Relaxed structures from a DFT study of SiH3SiH2 adsorbed on Si-terminated tetragonal MoSi2(112) precovered with 12.1 O per nm²

They can include metastable forms and reference structures, such as a clean host or a free molecule. Learned potentials proposed many of the starting structures, and made any amorphous part.

A slab (H5Mo24O15Si62), relaxed in rev-vdW-DF2 with the first 48 atoms held:
106
Lattice="12.8556 0 0 -3.222 9.6417 0 0 0 27.5" pbc="T T F"
Si 3.178 3.18 6
Si 9.606 3.18 6
Si -0.039 6.394 6
Si 6.389 6.394 6
Si 3.172 9.608 6
Si 9.6 9.608 6
Si 5.609 2.397 6.673
Si 12.036 2.397 6.673
Si 2.392 5.611 6.673
Si 8.82 5.611 6.673
Si -0.825 8.825 6.673
Si 5.603 8.825 6.673
Mo 1.581 1.583 7.321
Mo 8.009 1.583 7.321
Mo 4.793 4.797 7.321
Mo 11.22 4.797 7.321
Mo 1.576 8.011 7.321
Mo 8.004 8.011 7.321
Si 3.982 0.769 7.968
Si 10.41 0.769 7.968
Si 0.765 3.983 7.968
Si 7.193 3.983 7.968
Si 3.977 7.197 7.968
Si 10.404 7.197 7.968
Si 3.196 3.199 8.641
Si 9.624 3.199 8.641
Si -0.02 6.413 8.641
Si 6.407 6.413 8.641
Si 3.191 9.627 8.641
Si 9.619 9.627 8.641
Mo 5.597 2.385 9.289
Mo 12.024 2.385 9.289
Mo 2.38 5.599 9.289
Mo 8.808 5.599 9.289
Mo -0.836 8.813 9.289
Mo 5.591 8.813 9.289
Si 1.57 1.571 9.937
Si 7.997 1.571 9.937
Si 4.781 4.785 9.937
Si 11.209 4.785 9.937
Si 1.564 7.999 9.937
Si 7.992 7.999 9.937
Si 4 0.787 10.609
Si 10.428 0.787 10.609
Si 0.784 4.001 10.609
Si 7.212 4.001 10.609
Si 3.995 7.215 10.609
Si 10.423 7.215 10.609
Mo 3.199 3.194 11.188
Mo 9.609 3.192 11.205
Mo -0.023 6.427 11.194
Mo 6.396 6.414 11.185
Mo 3.188 9.624 11.247
Mo 9.62 9.626 11.221
Si 5.588 2.437 11.99
Si 11.999 2.388 12.044
Si 2.426 5.571 12.002
Si 8.781 5.629 11.976
Si 5.593 8.801 12.001
Si -0.813 8.807 12.116
Si 1.682 1.683 12.524
Si -1.536 4.873 12.497
Si 4.872 4.907 12.525
Si 1.638 8.082 12.536
Si 8.076 8.064 12.548
Si 8.103 1.627 12.559
Mo 0.817 3.992 13.109
Mo 7.208 4.018 13.1
Mo 10.405 7.189 13.124
Mo 10.406 0.733 13.185
Mo 4.056 0.807 13.197
Mo 3.959 7.237 13.191
Si 6.206 0.558 14.357
Si -2.854 9.073 14.544
Si 2.22 5.832 14.576
O 12.238 0.785 14.668
O 9.101 4.05 14.66
O 0.507 5.532 14.7
O 3.947 2.641 14.848
Si 9.983 2.626 14.758
O 5.669 7.041 14.758
Si 5.842 8.786 14.846
O 4.067 8.977 14.755
Si -0.064 2.453 14.941
Si 5.597 3.198 14.951
Si 2.398 3.351 15.037
Si 6.594 5.614 14.978
Si 9.478 5.739 14.994
Si -0.875 6.5 14.999
Si -0.212 9.115 14.958
O 6.344 1.772 15.509
O 11.356 2.953 15.643
O -1.682 9.555 15.607
O 8.014 6.118 15.726
O 2.783 4.804 15.774
O 0.064 7.697 15.753
O 1.26 2.536 15.979
O 5.764 4.515 15.978
O 10.834 5.774 16.008
H 8.938 2.28 16.297
Si 6.452 9.082 17.131
H 7.942 8.975 17.215
Si 9.049 1.624 17.691
H 5.816 8.086 18.048
H 7.686 1.76 18.273
H 10.054 2.451 18.412

A slab (H5Mo24O15Si62), relaxed in rev-vdW-DF2 with the first 48 atoms held:
106
Lattice="12.8556 0 0 -3.222 9.6417 0 0 0 27.5" pbc="T T F"
Si 3.178 3.18 6
Si 9.606 3.18 6
Si -0.039 6.394 6
Si 6.389 6.394 6
Si 3.172 9.608 6
Si 9.6 9.608 6
Si 5.609 2.397 6.673
Si 12.036 2.397 6.673
Si 2.392 5.611 6.673
Si 8.82 5.611 6.673
Si -0.825 8.825 6.673
Si 5.603 8.825 6.673
Mo 1.581 1.583 7.321
Mo 8.009 1.583 7.321
Mo 4.793 4.797 7.321
Mo 11.22 4.797 7.321
Mo 1.576 8.011 7.321
Mo 8.004 8.011 7.321
Si 3.982 0.769 7.968
Si 10.41 0.769 7.968
Si 0.765 3.983 7.968
Si 7.193 3.983 7.968
Si 3.977 7.197 7.968
Si 10.404 7.197 7.968
Si 3.196 3.199 8.641
Si 9.624 3.199 8.641
Si -0.02 6.413 8.641
Si 6.407 6.413 8.641
Si 3.191 9.627 8.641
Si 9.619 9.627 8.641
Mo 5.597 2.385 9.289
Mo 12.024 2.385 9.289
Mo 2.38 5.599 9.289
Mo 8.808 5.599 9.289
Mo -0.836 8.813 9.289
Mo 5.591 8.813 9.289
Si 1.57 1.571 9.937
Si 7.997 1.571 9.937
Si 4.781 4.785 9.937
Si 11.209 4.785 9.937
Si 1.564 7.999 9.937
Si 7.992 7.999 9.937
Si 4 0.787 10.609
Si 10.428 0.787 10.609
Si 0.784 4.001 10.609
Si 7.212 4.001 10.609
Si 3.995 7.215 10.609
Si 10.423 7.215 10.609
Mo 3.203 3.202 11.181
Mo 9.614 3.191 11.205
Mo -0.018 6.421 11.191
Mo 6.398 6.417 11.219
Mo 3.188 9.621 11.194
Mo 9.608 9.619 11.208
Si 5.611 2.368 11.979
Si 2.405 5.587 11.991
Si 8.809 5.6 12.001
Si 5.572 8.816 12.008
Si 12.003 2.368 12.063
Si -0.806 8.811 12.131
Si 1.732 1.646 12.494
Si 8.102 1.641 12.546
Si -1.503 4.847 12.489
Si 4.83 4.894 12.5
Si 1.649 8.105 12.551
Si 8.109 8.066 12.564
Mo 0.85 3.946 13.104
Mo 7.175 4.026 13.141
Mo 10.449 7.161 13.116
Mo 10.392 0.725 13.206
Mo 4.116 0.793 13.192
Mo 3.946 7.24 13.186
Si 5.605 2.662 14.513
Si 6.812 5.968 14.529
Si 2.257 5.773 14.56
Si -2.526 9.077 14.607
O 12.45 0.715 14.712
O 9.104 4.025 14.686
O 0.548 5.437 14.689
O 5.661 7.142 14.739
O 3.904 2.481 14.84
Si 9.992 2.599 14.786
O 3.988 8.953 14.81
Si 9.544 5.697 14.947
Si 5.743 8.921 14.89
Si -0.02 2.398 14.952
Si 2.418 3.295 15.035
Si -0.854 6.401 14.981
Si 5.845 0.267 15.076
Si 0.237 9.051 15.346
O 11.387 2.877 15.645
O 8.062 6.237 15.586
O -1.329 9.612 15.621
O 6.407 1.738 15.663
O 2.898 4.744 15.727
O 0.027 7.495 15.83
O 1.276 2.553 16.013
O 10.855 5.663 15.988
H 8.976 2.317 16.338
O 1.59 9.397 16.277
Si 6.335 9.121 17.189
H 7.813 8.919 17.295
Si 9.065 1.693 17.749
H 5.614 8.152 18.071
H 7.723 1.931 18.347
H 10.134 2.473 18.43

A slab (H5Mo24O15Si62), relaxed in rev-vdW-DF2 with the first 48 atoms held:
106
Lattice="12.8556 0 0 -3.222 9.6417 0 0 0 27.5" pbc="T T F"
Si 3.178 3.18 6
Si 9.606 3.18 6
Si -0.039 6.394 6
Si 6.389 6.394 6
Si 3.172 9.608 6
Si 9.6 9.608 6
Si 5.609 2.397 6.673
Si 12.036 2.397 6.673
Si 2.392 5.611 6.673
Si 8.82 5.611 6.673
Si -0.825 8.825 6.673
Si 5.603 8.825 6.673
Mo 1.581 1.583 7.321
Mo 8.009 1.583 7.321
Mo 4.793 4.797 7.321
Mo 11.22 4.797 7.321
Mo 1.576 8.011 7.321
Mo 8.004 8.011 7.321
Si 3.982 0.769 7.968
Si 10.41 0.769 7.968
Si 0.765 3.983 7.968
Si 7.193 3.983 7.968
Si 3.977 7.197 7.968
Si 10.404 7.197 7.968
Si 3.196 3.199 8.641
Si 9.624 3.199 8.641
Si -0.02 6.413 8.641
Si 6.407 6.413 8.641
Si 3.191 9.627 8.641
Si 9.619 9.627 8.641
Mo 5.597 2.385 9.289
Mo 12.024 2.385 9.289
Mo 2.38 5.599 9.289
Mo 8.808 5.599 9.289
Mo -0.836 8.813 9.289
Mo 5.591 8.813 9.289
Si 1.57 1.571 9.937
Si 7.997 1.571 9.937
Si 4.781 4.785 9.937
Si 11.209 4.785 9.937
Si 1.564 7.999 9.937
Si 7.992 7.999 9.937
Si 4 0.787 10.609
Si 10.428 0.787 10.609
Si 0.784 4.001 10.609
Si 7.212 4.001 10.609
Si 3.995 7.215 10.609
Si 10.423 7.215 10.609
Mo 3.201 3.2 11.187
Mo 9.616 3.188 11.207
Mo -0.019 6.421 11.192
Mo 6.393 6.414 11.19
Mo 3.195 9.619 11.234
Mo 9.606 9.625 11.21
Si 5.577 8.806 11.949
Si 5.581 2.41 12.042
Si 12.018 2.379 12.026
Si 2.424 5.568 11.981
Si 8.784 5.615 11.985
Si -0.811 8.809 12.19
Si 8.101 1.642 12.538
Si 1.699 1.673 12.519
Si -1.536 4.867 12.491
Si 4.871 4.907 12.528
Si 8.105 8.046 12.538
Si 1.624 8.109 12.552
Mo 0.828 3.985 13.099
Mo 7.206 4.026 13.108
Mo 10.407 7.171 13.107
Mo 10.427 0.72 13.21
Mo 4.051 0.814 13.226
Mo 3.941 7.252 13.211
Si 5.746 8.722 14.444
Si 6.103 0.516 14.495
O 12.358 0.76 14.632
Si 10.109 2.696 14.617
Si 2.196 5.843 14.55
Si -2.685 9.055 14.572
O 9.121 4.027 14.732
O 0.502 5.528 14.657
O 3.969 2.662 14.847
O 4.04 8.974 14.797
Si 0.007 2.421 14.934
O 5.666 7.067 14.882
Si 5.626 3.213 14.966
Si 2.428 3.378 15.027
Si 6.616 5.63 15.017
Si 9.503 5.744 15.014
Si -0.85 6.558 14.979
O 6.343 1.784 15.549
O 11.416 2.956 15.599
Si 0.052 9.33 15.588
O 8.042 6.123 15.742
O 0.129 7.662 15.738
O -1.628 9.527 15.714
O 2.792 4.843 15.752
O 1.323 2.534 15.978
O 5.778 4.528 15.996
O 10.87 5.808 15.997
H 5.601 0.017 17.691
Si 4.123 0.266 17.731
H 4.011 3.478 17.838
H 0.296 8.836 18.589
Si 3.621 2.336 18.712
H 2.158 2.396 18.989
H 4.374 2.434 19.998
